Relaxed crystal structures

PdTeICl (P-1), relaxed in rev-vdW-DF2:
{"group": "P-1", "cell": {"a": 4.026, "b": 7.064, "c": 7.92, "alpha": 71.38, "beta": 86.52, "gamma": 87.89}, "sites": [["Pd", "2i", 0.2483, 0.2548, 0.4863], ["Te", "2i", 0.2844, 0.9812, 0.3256], ["I", "2i", 0.2119, 0.4844, 0.7132], ["Cl", "2i", 0.287, 0.8217, 0.9336]]}

PtTeIBr (P21/m), relaxed in rev-vdW-DF2:
{"group": "P2_1/m", "cell": {"a": 7.021, "b": 4.014, "c": 8.278, "beta": 108.4}, "sites": [["Pt", "2e", 0.2473, 0.25, 0.0092], ["Te", "2e", 0.9818, 0.25, 0.1741], ["I", "2e", 0.4914, 0.25, 0.8026], ["Br", "2e", 0.7935, 0.25, 0.5548]]}

PtTeICl (P21/m), relaxed in rev-vdW-DF2:
{"group": "P2_1/m", "cell": {"a": 7.1, "b": 3.99, "c": 7.612, "beta": 107.56}, "sites": [["Pt", "2e", 0.246, 0.25, 0.0048], ["Te", "2e", 0.981, 0.25, 0.1874], ["I", "2e", 0.5048, 0.25, 0.7908], ["Cl", "2e", 0.7988, 0.25, 0.5336]]}

PdTeBrCl (P-1), relaxed in rev-vdW-DF2:
{"group": "P-1", "cell": {"a": 3.951, "b": 6.868, "c": 7.827, "alpha": 71.28, "beta": 85.85, "gamma": 87.01}, "sites": [["Pd", "2i", 0.2397, 0.2582, 0.4877], ["Te", "2i", 0.2972, 0.9862, 0.3194], ["Br", "2i", 0.2038, 0.4827, 0.7009], ["Cl", "2i", 0.2914, 0.8044, 0.9368]]}

PdTeIBr (P-1), relaxed in rev-vdW-DF2:
{"group": "P-1", "cell": {"a": 4.026, "b": 6.998, "c": 8.638, "alpha": 69.11, "beta": 87.9, "gamma": 88.86}, "sites": [["Pd", "2i", 0.249, 0.2582, 0.4833], ["Te", "2i", 0.2732, 0.9859, 0.3386], ["I", "2i", 0.2251, 0.4697, 0.701], ["Br", "2i", 0.2692, 0.8054, 0.9249]]}

PdTeCl2 (P-1), relaxed in rev-vdW-DF2:
{"group": "P-1", "cell": {"a": 3.935, "b": 6.717, "c": 7.706, "alpha": 70.88, "beta": 85.4, "gamma": 86.34}, "sites": [["Pd", "2i", 0.2335, 0.2621, 0.489], ["Te", "2i", 0.3044, 0.9901, 0.3147], ["Cl", "2i", 0.1969, 0.4842, 0.6896], ["Cl", "2i", 0.2945, 0.7897, 0.9421]]}
